Relaxed point defects in Pt13B2 (P-1)

Each is one defect in a periodic cell, named by the atoms that it adds and removes. Nearby atoms may have rearranged, and its site needn't be the most stable one. Unless it was free, the lattice is the bulk crystal's, which may come from another functional.

One interstitial B atom (B11Pt65), relaxed in r2SCAN with the lattice free:
76
Lattice="-0.1779 7.6753 -6.7981 9.8136 5.2719 0.3189 -3.0915 -2.3483 -14.5519" pbc="T T T"
Pt 0.815 5.878 -19.073
Pt 2.982 7.464 -18.436
Pt 5.127 8.967 -17.858
Pt 2.854 4.88 -17.438
Pt 7.247 10.529 -17.05
Pt 4.982 6.375 -16.846
Pt -0.402 6.757 -16.837
Pt -2.699 2.714 -16.493
B 1.35 4.004 -16.216
B 5.05 8.256 -15.881
Pt 4.757 3.918 -15.829
Pt -0.668 4.271 -15.78
Pt -2.906 0.151 -15.563
Pt 1.559 5.845 -15.172
Pt -0.73 1.713 -14.889
Pt 3.671 7.355 -14.559
Pt 1.346 3.238 -14.184
Pt -0.892 -0.849 -13.916
Pt 5.82 8.978 -13.907
B -2.211 0.848 -13.701
Pt 3.569 4.852 -13.605
Pt 7.998 10.55 -13.261
Pt 1.213 0.714 -13.25
Pt 5.595 6.395 -12.93
Pt 0.302 6.764 -12.948
B -2.328 -1.773 -12.56
Pt 3.359 2.251 -12.613
Pt -1.972 2.697 -12.587
B 2.178 3.976 -12.286
Pt 2.494 8.287 -12.329
Pt 5.443 3.833 -11.948
Pt 0.113 4.263 -11.945
B 6.591 9.684 -11.948
Pt 4.553 9.917 -11.62
Pt 7.618 5.424 -11.293
Pt 2.267 5.849 -11.322
Pt -0.011 1.693 -11.054
Pt 4.425 7.362 -10.736
Pt 2.103 3.24 -10.298
Pt 6.566 8.911 -9.975
Pt 4.258 4.736 -9.725
Pt -1.08 5.112 -9.717
Pt 1.947 0.67 -9.399
B -0.114 0.943 -9.088
Pt 6.407 6.35 -9.079
Pt 1.073 6.709 -9.071
B 4.336 6.602 -8.774
Pt 4.037 2.287 -8.737
Pt 8.521 7.93 -8.431
Pt 3.176 8.317 -8.411
B 8.827 12.243 -8.446
Pt 6.191 3.849 -8.063
Pt 0.878 4.2 -8.093
Pt 5.331 9.862 -7.775
Pt 8.308 5.342 -7.427
Pt 2.975 5.714 -7.423
Pt 0.69 1.639 -7.138
Pt 7.451 11.346 -7.097
Pt 5.152 7.291 -6.814
Pt -0.182 7.609 -6.776
Pt 2.86 3.23 -6.501
Pt 7.354 8.861 -6.205
Pt 4.944 4.758 -5.804
Pt -0.364 5.076 -5.822
B 1.496 2.315 -5.169
Pt 7.147 6.276 -5.198
Pt 1.814 6.605 -5.16
B 5.943 7.983 -4.909
Pt 9.257 7.857 -4.539
Pt 6.892 3.852 -4.161
Pt 1.603 4.172 -4.162
Pt -0.728 0.046 -3.94
Pt 3.715 5.646 -3.554
Pt 1.435 1.58 -3.185
Pt 3.568 3.113 -2.554
Pt 5.686 4.655 -1.915
